Crystal record: Ti2SiSb3 (P-4m2)

The starting structure is a guess, made by putting other elements into a structure that a learned potential had relaxed, and scaling its cell.

How was it computed?
r2SCAN: meta-GGA DFT (our DFT code), gave the structure
PBEsol: plane-wave DFT (our DFT code), relaxed for itself

Computing times, on virtual CPUs of a shared AMD EPYC server
Method | k-points | One run
r2SCAN (our DFT code) | 10×10×5 | 57 s on 1 CPU
PBEsol (our DFT code) | 10×10×5 | 38 s on 1 CPU
r2SCAN-L (VASP) | 10×10×5 | not given
MS2 (VASP) | 10×10×5 | not given
HSE06 (our DFT code) | 8×8×4 | 91 s on 4 CPUs
HISS+SOC (our DFT code) | 8×8×4 | 7.3 min on 12 CPUs
PBEsol+DMFT (w2dynamics) | 10×10×4 | not given
One run is the wall time to compute the 6-atom cell from scratch, at fixed geometry with those k-points, plus any analysis of its bands, orbitals and charges, which differs between methods. DMFT's k-points and times are for primitive cells, which can have fewer atoms, and one run covers its bands and all the iterations of its loop.

The plasma energy is the unscreened one, from the bands' slopes on the Fermi surface, which was sampled on a fine grid of its own, and not on the k-mesh. It is not the plasmon's energy, which is shifted by transitions between bands. Among metals that have been measured, Drude fits to optical data mostly come within 10% of such values for simple and noble metals. They are up to about 40% lower for transition metals and their compounds, and lower still for strongly correlated ones. The mean over directions is a root mean square, and can be far from the value in any one direction: here the values in the basal plane and along c differ by a factor of up to 2.3. The resistivity is only the part that phonons cause in a perfect, ordered crystal, by the Boltzmann equation with harmonic phonons and no thermal expansion. In tests, half of 74 compounds measured 1.1 to 2 times r2SCAN's value, or 1.2 to 2.1 times PBEsol's, in part from their defects. A quarter measured more, carbides often several times as much, and a few about a third less than was computed. The mean over directions is the inverse of the mean conductivity, and is near a polycrystal's value.

Where are the atoms?
The crystal is tetragonal (P-4m2). Its primitive cell in JSON:
{"lattice_angstrom": [[3.7987, 0.0, 0.0], [0.0, 3.7987, 0.0], [0.0, 0.0, 8.2524]], "species": ["Si", "Ti", "Ti", "Sb", "Sb", "Sb"], "fractional": [[0.0, 0.0, 0.0], [0.0, 0.5, 0.2512], [0.5, 0.0, 0.7488], [0.5, 0.5, 0.0], [0.0, 0.5, 0.6149], [0.5, 0.0, 0.3851]]}

What does the calculation predict?
Method | Formation energy (eV/atom) | Volume per atom (Å³) | Resistivity from phonons at 300 K (mean over directions), in μΩ cm | Drude plasma energy (mean over directions), in eV
r2SCAN | −0.393 | 19.85 | 38.9 | 2.91
PBEsol | −0.452 | 19.31 | 34.4 | 2.90

It has no band gap in r2SCAN, and the states at the Fermi level are mainly Ti d. It has none in HSE06 or HISS+SOC either. Dynamical mean-field theory (PBEsol+DMFT in w2dynamics; U = 3.7 eV and J = 0.57 eV on Ti d; a static U of 2 eV on Sb p) describes the paramagnet at 600 K. Such results depend on U and J, and some true Mott insulators stay metals. The paramagnet is a Fermi liquid. It has a mass enhancement of 1.1 and no large unscreened d moment.

What is known of its stability?
At 0 K, r2SCAN finds no imaginary vibration in a supercell of 192 atoms.